Relaxed structures: amorphous Sn52Ge28W20 oxide

A learned potential made each cell by melting and quenching, and DFT then relaxed it at 0 K.

A cell of the glass, with its volume free (Ge9O70Sn17W6), relaxed in r2SCAN+rVV10:
102
Lattice="11.0705 0 0 0 11.0705 0 0 0 11.0705" pbc="T T T"
O 8.351 10.42 0.061
O 0.012 10.714 0.124
W 1.551 9.739 0.209
O 6.495 3.631 0.285
O 9.001 4.481 0.443
O 1.297 5.782 0.422
Sn 2.126 3.974 0.597
O 2.772 8.299 0.712
O 2.572 10.987 0.821
Ge 6.87 9.927 0.907
Sn 9.798 0.721 1.17
O 4.334 2.002 1.257
O 9.618 7.009 1.289
W 0.23 7.134 1.434
O 6.497 0.361 1.76
O 7.041 5.78 1.799
O 0.545 8.865 1.823
O 8.479 1.997 2.026
Sn 7.854 3.905 2.009
O 7.307 8.701 2.136
O 5.034 7.278 2.178
Ge 3.749 8.446 2.152
O 4.588 9.973 2.18
Ge 4.337 0.641 2.379
O 2.013 3.566 2.473
O 11.031 1.499 2.68
O 9.361 10.522 2.658
O 0.523 6.107 2.94
O 6.368 2.89 3.013
W 6.739 7.217 3.024
Ge 1.535 2.017 3.147
Ge 7.165 1.251 3.184
O 2.822 0.87 3.281
O 2.755 7.984 3.486
O 5.432 0.811 3.931
O 8.317 6.9 3.874
O 8.204 4.291 4.026
O 0.552 10.328 4.147
O 5.679 5.722 4.323
W 9.877 10.851 4.419
O 8.343 0.994 4.459
O 4.204 3.394 4.697
Ge 0.641 6.234 4.703
O 6.112 8.098 4.663
Sn 6.281 3.847 4.807
O 1.523 2.66 4.86
Sn 2.03 9.164 4.916
O 3.775 10.096 5.012
O 2.196 5.437 5.066
O 0.508 7.856 5.135
O 9.086 9.514 5.243
O 10.6 5.16 5.491
Sn 8.719 5.709 5.496
Ge 4.998 0.102 5.594
W 2.751 3.781 5.591
Sn 4.859 6.865 5.821
O 10.528 0.725 5.969
O 6.271 2.336 6.044
O 6.526 10.51 6.033
O 3.157 7.808 6.234
Sn 7.455 8.84 6.397
O 7.243 4.714 6.47
O 8.595 7.267 6.667
O 4.21 5.217 6.827
O 1.454 9.751 6.805
O 4.271 0.978 6.938
O 2.649 3.252 7.273
O 5.936 7.688 7.308
Ge 0.308 11.046 7.327
Sn 6.921 3.071 7.766
O 0.829 7.325 7.95
Sn 2.648 8.569 8.02
O 1.625 0.849 8.057
O 8.017 1.501 8.057
O 10.722 2.924 8.248
O 7.507 9.541 8.401
O 10.208 10.407 8.424
O 4.387 9.537 8.513
Sn 4.124 0.44 8.819
Sn 1.487 2.623 8.87
O 5.281 3.508 8.908
Sn 4.031 5.146 8.895
O 8.033 4.211 9.05
Sn 8.545 0.052 9.208
O 1.989 4.689 9.201
O 2.954 6.922 9.196
Sn 6.251 8.168 9.29
O 10.52 5.417 9.43
W 0.927 6.381 9.439
O 1.975 9.754 9.519
O 5.525 6.22 9.682
O 3.216 1.96 9.79
Sn 9.752 3.475 9.873
O 5.656 1.104 9.965
O 7.811 7.249 10.178
O 9.327 1.596 10.474
Sn 7.247 5.412 10.545
O 0.473 7.814 10.573
Ge 5.026 2.653 10.743
O 0.678 2.919 10.805
O 3.93 4.23 10.922
O 5.716 9.27 10.875
